Relaxed structures: R3m InSe(0001) on R-3c PrAlO3(0001)

7 cells of InSe(0001) on 4 of PrAlO3(0001), with [5-4-10] along [11-20]; the film is strained by +0.3% and +0.3% in the plane and +0.0% along its normal. The learned potential PET-MAD placed the film on the substrate, for up to three pairs of terminations. DFT then relaxed up to 6 Å on each side of the interface, with the rest of the substrate held and the rest of the film rigid, and the same atoms of each slab alone.

The interface (36 Al, 42 In, 108 O, 36 Pr and 42 Se atoms), relaxed in r2SCAN+rVV10:
264
Lattice="-10.6693 0 0 5.3346 -9.2399 0 0 0 60.48" pbc="T T F"
O -0.59 -6.654 7.812
O -3.258 -2.034 7.812
Pr -2.642 -7.546 8.068
Pr -5.31 -2.926 8.068
O -3.905 -5.559 8.233
O -6.572 -0.939 8.233
O -6.61 -4.889 8.371
O -9.277 -0.269 8.371
Al -5.365 -5.913 9.253
Al -8.032 -1.293 9.253
Al -0.031 -6.208 9.35
Al -2.698 -1.588 9.35
O 0.159 -4.652 10.147
O -2.508 -0.032 10.147
O -4.098 -7.148 10.214
O 1.232 -7.079 10.211
O -6.644 -6.82 10.242
Pr -7.96 -4.626 10.229
O -6.765 -2.528 10.214
O -1.436 -2.459 10.211
O -9.311 -2.2 10.242
Pr -10.628 -0.006 10.229
O -1.469 -6.79 10.275
Pr -2.699 -4.626 10.315
O -4.137 -2.171 10.275
Pr -5.367 -0.006 10.315
O -5.078 -4.628 10.482
O -7.745 -0.008 10.482
Al 2.692 -7.711 11.21
Al 0.025 -3.091 11.21
Al -2.694 -7.681 11.4
Al -5.362 -3.061 11.4
O 1.413 -8.62 12.391
O 4.05 -8.362 12.43
Pr -5.381 -6.197 12.444
O 2.526 -6.161 12.396
O -2.891 -6.103 12.405
O -1.254 -4 12.391
O 1.383 -3.742 12.43
Pr -8.048 -1.577 12.444
O -5.559 -1.483 12.405
O -0.141 -1.541 12.396
O -3.935 -8.585 12.475
O -1.237 -8.221 12.503
Pr 0.043 -6.13 12.486
O -6.602 -3.965 12.475
O -3.904 -3.601 12.503
Pr -2.624 -1.51 12.486
Al -5.334 -9.238 13.513
Al -0.012 -9.223 13.522
Al -8.002 -4.618 13.513
Al -2.679 -4.603 13.522
O -5.114 -7.7 14.618
Pr -2.667 -7.7 14.618
O 0.22 -7.7 14.618
Pr 2.667 -7.7 14.618
O -6.778 -5.581 14.618
O -1.444 -5.581 14.618
O -4.111 -5.199 14.618
O 1.224 -5.199 14.618
O -7.782 -3.08 14.618
Pr -5.335 -3.08 14.618
O -2.447 -3.08 14.618
Pr 0 -3.08 14.618
O -9.446 -0.961 14.618
O -4.111 -0.961 14.618
O -6.778 -0.579 14.618
O -1.444 -0.579 14.618
Al -5.335 -6.16 15.697
Al 0 -6.16 15.697
Al -8.002 -1.54 15.697
Al -2.667 -1.54 15.697
O -1.224 -7.121 16.776
O 4.111 -7.121 16.776
O -3.891 -6.739 16.776
O 1.444 -6.739 16.776
O -5.555 -4.62 16.776
Pr -2.667 -4.62 16.776
O -0.22 -4.62 16.776
Pr 2.667 -4.62 16.776
O -3.891 -2.501 16.776
O 1.444 -2.501 16.776
O -6.558 -2.119 16.776
O -1.224 -2.119 16.776
O -8.222 0 16.776
Pr -5.335 0 16.776
O -2.888 0 16.776
Pr 0 0 16.776
Al -2.667 -7.7 17.855
Al 2.667 -7.7 17.855
Al -5.335 -3.08 17.855
Al 0 -3.08 17.855
O -1.444 -8.661 18.934
O 3.891 -8.661 18.934
O -4.111 -8.279 18.934
O 1.224 -8.279 18.934
Pr -5.335 -6.16 18.934
O -2.447 -6.16 18.934
Pr 0 -6.16 18.934
O 2.888 -6.16 18.934
O -4.111 -4.041 18.934
O 1.224 -4.041 18.934
O -6.778 -3.659 18.934
O -1.444 -3.659 18.934
Pr -8.002 -1.54 18.934
O -5.114 -1.54 18.934
Pr -2.667 -1.54 18.934
O 0.22 -1.54 18.934
Al -2.667 -4.62 20.014
Al 2.667 -4.62 20.014
Al -5.335 0 20.014
Al 0 0 20.014
O -5.555 -7.7 21.093
Pr -2.667 -7.7 21.093
O -0.22 -7.7 21.093
Pr 2.667 -7.7 21.093
O -3.891 -5.581 21.093
O 1.444 -5.581 21.093
O -6.558 -5.199 21.093
O -1.224 -5.199 21.093
O -8.222 -3.08 21.093
Pr -5.335 -3.08 21.093
O -2.888 -3.08 21.093
Pr 0 -3.08 21.093
O -6.558 -0.961 21.093
O -1.223 -0.961 21.093
O -9.226 -0.579 21.093
O -3.891 -0.579 21.093
Al -5.334 -6.161 22.182
Al 0.011 -6.176 22.183
Al -2.655 -1.555 22.178
Al -8.001 -1.544 22.183
O 1.222 -7.209 23.202
O -6.758 -6.77 23.221
Pr -2.705 -4.654 23.214
O -1.447 -2.594 23.205
O 1.25 -2.172 23.219
Pr -5.381 -0.027 23.212
Pr -5.277 -9.206 23.251
O -4.069 -7.072 23.262
O -1.447 -6.742 23.29
O 0.261 -4.677 23.3
Pr -7.954 -4.581 23.255
O -5.149 -4.614 23.298
O -6.729 -2.445 23.265
O -4.111 -2.112 23.309
O -7.836 -0.001 23.294
O -2.39 -0.047 23.273
Al 2.698 -7.726 24.284
Al 0.034 -3.107 24.303
Al -2.695 -7.682 24.466
Al -5.357 -3.056 24.481
O 2.39 -6.178 25.222
O -0.262 -1.531 25.187
O 1.491 -8.701 25.375
O -4.002 -8.617 25.43
O -1.204 -8.287 25.411
O 4.14 -8.224 25.447
Pr 0.036 -6.162 25.39
Pr -5.367 -6.138 25.424
O -6.672 -4.003 25.402
O -1.169 -4.033 25.434
Pr -8.05 -1.52 25.434
Pr -2.611 -1.542 25.352
O -2.879 -6.113 25.534
O -3.865 -3.659 25.459
O 1.473 -3.615 25.465
O -5.567 -1.502 25.584
Al 0.023 -9.158 26.324
Al -2.637 -4.564 26.349
Al 2.703 -4.863 26.423
Al 0.022 -0.263 26.43
O -6.715 -5.841 27.314
O -9.422 -1.268 27.324
O 1.222 -5.25 27.411
O -1.488 -0.621 27.383
Pr 2.675 -7.805 27.542
Pr 0.017 -3.263 27.648
O 0.482 -8.453 27.797
O -2.119 -4.112 27.896
Se -3.657 -8.821 30.299
Se -0.631 -6.208 30.297
Se -4.441 -4.889 30.259
Se -8.295 -3.555 30.339
Se -5.21 -0.972 30.316
Se -1.356 -2.256 30.45
Se 3.187 -7.56 30.59
In 0.771 -8.009 31.617
In -2.919 -6.619 31.578
In -6.669 -5.245 31.601
In -3.72 -2.728 31.597
In -7.493 -1.351 31.592
In 0.126 -4.086 31.679
In -0.5 -0.099 31.677
In 0.886 -7.974 34.403
In -2.916 -6.645 34.384
In -6.723 -5.32 34.4
In 0.139 -4.016 34.439
In -3.676 -2.695 34.394
In -7.49 -1.367 34.394
In -0.618 -0.05 34.435
Se -3.676 -8.85 35.667
Se 3.183 -7.53 35.667
Se -0.627 -6.21 35.667
Se -4.438 -4.89 35.667
Se -8.248 -3.57 35.667
Se -1.39 -2.25 35.667
Se -5.2 -0.93 35.667
Se -1.389 -8.412 38.777
Se -5.2 -7.092 38.777
Se 1.659 -5.772 38.777
Se -2.151 -4.452 38.777
Se -5.962 -3.132 38.777
Se 0.897 -1.812 38.777
Se -2.913 -0.492 38.777
In -3.677 -8.852 40.041
In 3.182 -7.532 40.041
In -0.628 -6.213 40.041
In -4.439 -4.893 40.041
In -8.249 -3.573 40.041
In -1.39 -2.252 40.041
In -5.201 -0.933 40.041
In -3.676 -8.848 42.832
In 3.183 -7.528 42.832
In -0.628 -6.208 42.832
In -4.438 -4.888 42.832
In -8.248 -3.568 42.832
In -1.39 -2.248 42.832
In -5.2 -0.928 42.832
Se -1.39 -8.41 44.095
Se -5.2 -7.09 44.095
Se 1.659 -5.77 44.095
Se -2.152 -4.45 44.095
Se -5.962 -3.13 44.095
Se 0.897 -1.81 44.095
Se -2.914 -0.49 44.095
Se 0.897 -7.972 47.206
Se -2.913 -6.652 47.206
Se -6.724 -5.332 47.206
Se 0.135 -4.012 47.206
Se -3.676 -2.692 47.206
Se -7.486 -1.372 47.206
Se -0.627 -0.052 47.206
In -1.39 -8.412 48.47
In -5.201 -7.093 48.47
In 1.658 -5.773 48.47
In -2.152 -4.452 48.47
In -5.963 -3.132 48.47
In 0.896 -1.812 48.47
In -2.915 -0.493 48.47
In -1.385 -8.41 51.261
In -5.196 -7.09 51.261
In 1.663 -5.77 51.261
In -2.148 -4.45 51.261
In -5.958 -3.13 51.261
In 0.901 -1.81 51.261
In -2.91 -0.49 51.261
Se 0.901 -7.972 52.529
Se -2.91 -6.652 52.529
Se -6.72 -5.332 52.529
Se 0.139 -4.012 52.529
Se -3.672 -2.692 52.529
Se -7.482 -1.372 52.529
Se -0.623 -0.052 52.529

The strained slab of R3m InSe(0001) alone (42 In and 42 Se atoms), relaxed in r2SCAN+rVV10:
84
Lattice="-10.6693 0 0 5.3346 -9.2399 0 0 0 35.84" pbc="T T F"
Se -3.658 -8.819 6.829
Se 3.2 -7.499 6.831
Se -0.609 -6.179 6.83
Se -4.42 -4.858 6.83
Se -8.232 -3.539 6.83
Se -1.372 -2.219 6.83
Se -5.183 -0.896 6.827
In 0.913 -7.941 8.097
In -2.896 -6.618 8.094
In -6.706 -5.298 8.096
In 0.153 -3.979 8.096
In -3.659 -2.657 8.095
In -7.468 -1.339 8.095
In -0.609 -0.018 8.096
In 0.913 -7.936 10.889
In -2.897 -6.617 10.888
In -6.708 -5.297 10.889
In 0.151 -3.977 10.889
In -3.66 -2.657 10.888
In -7.47 -1.337 10.888
In -0.611 -0.018 10.889
Se -3.66 -8.817 12.151
Se 3.199 -7.497 12.151
Se -0.612 -6.177 12.151
Se -4.422 -4.857 12.151
Se -8.233 -3.537 12.151
Se -1.374 -2.217 12.151
Se -5.184 -0.897 12.151
Se -1.374 -8.379 15.261
Se -5.184 -7.059 15.261
Se 1.675 -5.739 15.261
Se -2.136 -4.419 15.261
Se -5.946 -3.099 15.261
Se 0.913 -1.779 15.261
Se -2.898 -0.459 15.261
In -3.661 -8.819 16.526
In 3.198 -7.5 16.526
In -0.613 -6.179 16.526
In -4.423 -4.859 16.526
In -8.234 -3.54 16.526
In -1.375 -2.22 16.526
In -5.185 -0.9 16.526
In -3.66 -8.815 19.316
In 3.199 -7.495 19.316
In -0.612 -6.175 19.316
In -4.422 -4.855 19.316
In -8.233 -3.535 19.316
In -1.374 -2.215 19.316
In -5.184 -0.895 19.316
Se -1.374 -8.377 20.579
Se -5.184 -7.057 20.579
Se 1.674 -5.737 20.579
Se -2.136 -4.417 20.579
Se -5.947 -3.097 20.579
Se 0.912 -1.777 20.579
Se -2.898 -0.457 20.579
Se 0.913 -7.939 23.69
Se -2.898 -6.619 23.69
Se -6.708 -5.299 23.69
Se 0.151 -3.979 23.69
Se -3.66 -2.659 23.69
Se -7.47 -1.339 23.69
Se -0.612 -0.019 23.69
In -1.375 -8.38 24.954
In -5.185 -7.059 24.954
In 1.674 -5.739 24.954
In -2.137 -4.42 24.954
In -5.947 -3.099 24.954
In 0.911 -1.78 24.954
In -2.899 -0.46 24.954
In -1.37 -8.377 27.746
In -5.18 -7.057 27.746
In 1.678 -5.737 27.746
In -2.132 -4.417 27.746
In -5.942 -3.097 27.746
In 0.916 -1.777 27.746
In -2.894 -0.457 27.746
Se 0.916 -7.939 29.013
Se -2.894 -6.619 29.013
Se -6.705 -5.299 29.013
Se 0.154 -3.979 29.013
Se -3.656 -2.659 29.013
Se -7.467 -1.339 29.013
Se -0.608 -0.019 29.013
